Relaxed structures: Fm-3m ZrO2(111) on P42/mnm NiF2(100)

5 cells of ZrO2(111) on 4 of NiF2(100), with [1-21] along [001]; the film is strained by +2.8% and −1.7% in the plane and −0.4% along its normal. The learned potential PET-MAD placed the film on the substrate, for up to three pairs of terminations. DFT then relaxed up to 6 Å on each side of the interface, with the rest of the substrate held and the rest of the film rigid, and the same atoms of each slab alone.

The interface (64 F, 32 Ni, 70 O and 35 Zr atoms), relaxed in r2SCAN+rVV10:
201
Lattice="-6.1155 0 0 -3.0578 -9.2369 0 0 0 51.84" pbc="T T F"
F -6.116 -7.576 6.798
F -3.059 -7.576 6.798
F -6.116 -2.957 6.798
F -3.059 -2.957 6.798
Ni -7.645 -6.989 7.775
Ni -4.587 -6.989 7.775
Ni -4.587 -2.37 7.775
Ni -1.53 -2.37 7.775
F -6.116 -5.92 8.625
F -3.059 -5.92 8.625
F -6.116 -1.302 8.625
F -3.059 -1.302 8.625
F -7.646 -8.293 9.216
F -4.588 -8.293 9.216
F -4.588 -3.675 9.216
F -1.53 -3.675 9.216
Ni -6.117 -9.235 10.096
Ni -3.059 -9.235 10.096
Ni -6.117 -4.617 10.096
Ni -3.059 -4.617 10.096
F -7.645 -5.542 10.982
F -4.587 -5.542 10.982
F -4.588 -0.923 10.982
F -1.53 -0.923 10.982
F -6.115 -7.843 11.491
F -3.057 -7.843 11.491
F -6.115 -3.224 11.491
F -3.058 -3.224 11.491
Ni -7.644 -6.928 12.383
Ni -4.587 -6.928 12.383
Ni -4.587 -2.309 12.383
Ni -1.529 -2.309 12.383
F -6.115 -6.017 13.294
F -3.058 -6.017 13.294
F -6.115 -1.398 13.294
F -3.058 -1.398 13.294
F -7.644 -8.326 13.782
F -4.587 -8.326 13.782
F -4.587 -3.707 13.782
F -1.529 -3.707 13.782
Ni -6.115 -4.618 14.693
Ni -3.058 -4.618 14.693
Ni -3.058 0 14.693
Ni 0 0 14.693
F -7.644 -5.529 15.604
F -4.587 -5.529 15.604
F -4.587 -0.911 15.604
F -1.529 -0.911 15.604
F -6.115 -7.839 16.091
F -3.058 -7.839 16.091
F -6.115 -3.22 16.091
F -3.058 -3.22 16.091
Ni -7.644 -6.928 17.002
Ni -4.587 -6.928 17.002
Ni -4.587 -2.309 17.002
Ni -1.529 -2.309 17.002
F -6.115 -6.017 17.913
F -3.058 -6.017 17.913
F -6.115 -1.398 17.913
F -3.058 -1.398 17.913
F -7.644 -8.326 18.4
F -4.587 -8.326 18.4
F -4.587 -3.707 18.4
F -1.529 -3.707 18.4
Ni -6.115 -4.618 19.311
Ni -3.058 -4.618 19.311
Ni -3.058 0 19.311
Ni 0 0 19.311
F -7.645 -5.543 20.184
F -4.59 -5.544 20.182
F -4.584 -0.943 20.194
F -1.527 -0.946 20.183
F -6.115 -7.845 20.728
F -3.066 -7.847 20.724
F -3.056 -3.259 20.75
F -6.113 -3.272 20.765
Ni -7.646 -6.897 21.601
Ni -4.601 -6.888 21.606
Ni -4.568 -2.315 21.634
Ni -1.536 -2.318 21.621
F -3.069 -5.933 22.434
F -6.119 -1.339 22.403
F -3.025 -1.28 22.427
F -6.139 -5.913 22.48
F -7.62 -8.254 23.032
F -4.524 -8.192 23.082
F -4.581 -3.677 23.107
F -1.597 -3.647 23.157
Ni -6.061 -0.021 23.845
Ni -6.069 -9.131 23.906
Ni -3.088 -4.744 23.988
Ni -6.172 -4.57 23.98
F -4.46 -1.191 24.525
F -1.48 -0.951 24.703
F -7.703 -5.914 24.775
F -4.751 -5.68 24.808
O -6.111 -7.991 25.616
O -5.969 -3.324 25.631
O -8.941 -8.63 25.699
O -3.065 -4.016 25.789
Zr -4.723 -1.338 26.579
Zr -4.639 -8.809 26.692
Zr -7.797 -7.083 26.694
Zr -1.565 -3.108 26.725
Zr -4.758 -4.841 26.826
O -2.74 -1.373 26.76
O -3.73 -6.711 27.178
O -6.779 -5.237 27.241
O -6.551 -1.331 27.538
O -7.408 -8.835 27.68
O -4.462 -3.061 27.725
O -4.858 -8.584 28.75
O -1.814 -3.339 28.758
O -7.855 -6.817 28.925
O -4.767 -5.118 28.967
O -4.703 -1.326 29.485
Zr -6.83 -8.736 29.689
Zr -3.754 -6.848 29.701
Zr -6.831 -5.093 29.698
Zr -3.778 -3.152 29.711
Zr -0.625 -1.338 29.7
O -8.975 -8.668 30.389
O -5.814 -6.891 30.447
O -5.916 -3.251 30.381
O -2.574 -1.348 30.405
O -2.736 -5.037 30.454
O -6.762 -8.732 31.88
O -3.704 -6.885 31.88
O -6.762 -5.037 31.88
O -3.704 -3.19 31.88
O -0.646 -1.343 31.88
Zr -8.811 -8.732 32.609
Zr -5.753 -6.884 32.609
Zr -2.696 -5.037 32.609
Zr -5.753 -3.189 32.609
Zr -2.696 -1.342 32.609
O -4.746 -8.733 33.339
O -7.804 -6.885 33.339
O -4.746 -5.038 33.339
O -1.688 -3.191 33.339
O -4.746 -1.343 33.339
O -8.8 -8.732 34.803
O -5.742 -6.885 34.803
O -2.685 -5.037 34.803
O -5.742 -3.19 34.803
O -2.685 -1.343 34.803
Zr -4.734 -8.732 35.532
Zr -7.792 -6.884 35.532
Zr -4.734 -5.037 35.532
Zr -1.676 -3.189 35.532
Zr -4.734 -1.342 35.532
O -6.785 -8.733 36.262
O -3.727 -6.885 36.262
O -6.785 -5.038 36.262
O -3.727 -3.191 36.262
O -0.669 -1.343 36.262
O -4.723 -8.732 37.726
O -7.781 -6.885 37.726
O -4.723 -5.037 37.726
O -1.665 -3.19 37.726
O -4.723 -1.343 37.726
Zr -6.773 -8.732 38.455
Zr -3.715 -6.884 38.455
Zr -6.773 -5.037 38.455
Zr -3.715 -3.189 38.455
Zr -0.657 -1.342 38.455
O -8.823 -8.733 39.185
O -5.765 -6.885 39.185
O -2.707 -5.038 39.185
O -5.765 -3.191 39.185
O -2.707 -1.343 39.185
O -6.728 -8.734 40.651
O -3.67 -6.886 40.651
O -6.728 -5.039 40.651
O -3.67 -3.192 40.651
O -0.612 -1.344 40.651
Zr -8.764 -8.732 41.375
Zr -5.707 -6.885 41.375
Zr -2.649 -5.037 41.375
Zr -5.707 -3.19 41.375
Zr -2.649 -1.343 41.375
O -4.698 -8.734 42.115
O -7.756 -6.887 42.115
O -4.698 -5.04 42.115
O -1.64 -3.192 42.115
O -4.698 -1.345 42.115
O -8.695 -8.734 43.52
O -5.637 -6.886 43.52
O -2.579 -5.039 43.52
O -5.637 -3.192 43.52
O -2.579 -1.344 43.52
Zr -4.695 -8.743 44.252
Zr -7.752 -6.895 44.252
Zr -4.695 -5.048 44.252
Zr -1.637 -3.201 44.252
Zr -4.695 -1.353 44.252
O -6.641 -8.73 45.047
O -3.584 -6.883 45.047
O -6.641 -5.035 45.047
O -3.584 -3.188 45.047
O -0.526 -1.341 45.047

The strained slab of Fm-3m ZrO2(111) alone (70 O and 35 Zr atoms), relaxed in r2SCAN+rVV10:
105
Lattice="-6.1155 0 0 -3.0578 -9.2369 0 0 0 33.6" pbc="T T F"
O -8.954 -8.732 7.299
O -5.896 -6.885 7.299
O -2.838 -5.037 7.298
O -5.896 -3.19 7.299
O -2.838 -1.343 7.298
Zr -4.8 -8.733 8.083
Zr -7.857 -6.886 8.083
Zr -4.799 -5.038 8.083
Zr -1.742 -3.191 8.083
Zr -4.799 -1.343 8.083
O -6.899 -8.732 8.81
O -3.841 -6.885 8.81
O -6.899 -5.038 8.81
O -3.841 -3.191 8.81
O -0.783 -1.343 8.81
O -4.783 -8.732 10.216
O -7.841 -6.885 10.216
O -4.783 -5.037 10.216
O -1.725 -3.19 10.216
O -4.783 -1.342 10.216
Zr -6.832 -8.732 10.95
Zr -3.775 -6.884 10.95
Zr -6.832 -5.037 10.95
Zr -3.775 -3.19 10.95
Zr -0.717 -1.342 10.95
O -8.871 -8.732 11.677
O -5.813 -6.885 11.677
O -2.755 -5.037 11.677
O -5.813 -3.19 11.677
O -2.755 -1.342 11.677
O -6.767 -8.731 13.149
O -3.709 -6.884 13.149
O -6.767 -5.036 13.149
O -3.709 -3.189 13.149
O -0.652 -1.341 13.149
Zr -8.817 -8.73 13.879
Zr -5.759 -6.883 13.879
Zr -2.701 -5.035 13.879
Zr -5.759 -3.188 13.879
Zr -2.701 -1.341 13.879
O -4.752 -8.731 14.608
O -7.809 -6.884 14.608
O -4.752 -5.037 14.608
O -1.694 -3.189 14.608
O -4.752 -1.342 14.608
O -8.806 -8.731 16.072
O -5.748 -6.884 16.072
O -2.69 -5.036 16.072
O -5.748 -3.189 16.072
O -2.69 -1.341 16.072
Zr -4.74 -8.73 16.802
Zr -7.797 -6.883 16.802
Zr -4.74 -5.035 16.802
Zr -1.682 -3.188 16.802
Zr -4.74 -1.341 16.802
O -6.79 -8.731 17.531
O -3.732 -6.884 17.531
O -6.79 -5.037 17.531
O -3.732 -3.189 17.531
O -0.674 -1.342 17.531
O -4.729 -8.731 18.995
O -7.787 -6.884 18.995
O -4.729 -5.036 18.995
O -1.671 -3.189 18.995
O -4.729 -1.341 18.995
Zr -6.778 -8.73 19.725
Zr -3.72 -6.883 19.725
Zr -6.778 -5.035 19.725
Zr -3.72 -3.188 19.725
Zr -0.663 -1.341 19.725
O -8.829 -8.731 20.454
O -5.771 -6.884 20.454
O -2.713 -5.037 20.454
O -5.771 -3.189 20.454
O -2.713 -1.342 20.454
O -6.733 -8.732 21.921
O -3.675 -6.885 21.921
O -6.733 -5.038 21.921
O -3.675 -3.19 21.921
O -0.618 -1.343 21.921
Zr -8.77 -8.731 22.644
Zr -5.712 -6.884 22.644
Zr -2.655 -5.036 22.644
Zr -5.712 -3.189 22.644
Zr -2.655 -1.341 22.644
O -4.703 -8.733 23.384
O -7.761 -6.886 23.384
O -4.703 -5.038 23.384
O -1.646 -3.191 23.384
O -4.703 -1.343 23.384
O -8.7 -8.732 24.789
O -5.643 -6.885 24.789
O -2.585 -5.037 24.789
O -5.643 -3.19 24.789
O -2.585 -1.343 24.789
Zr -4.7 -8.742 25.521
Zr -7.758 -6.894 25.521
Zr -4.7 -5.047 25.521
Zr -1.642 -3.199 25.521
Zr -4.7 -1.352 25.521
O -6.647 -8.729 26.316
O -3.589 -6.881 26.316
O -6.647 -5.034 26.316
O -3.589 -3.187 26.316
O -0.531 -1.339 26.316
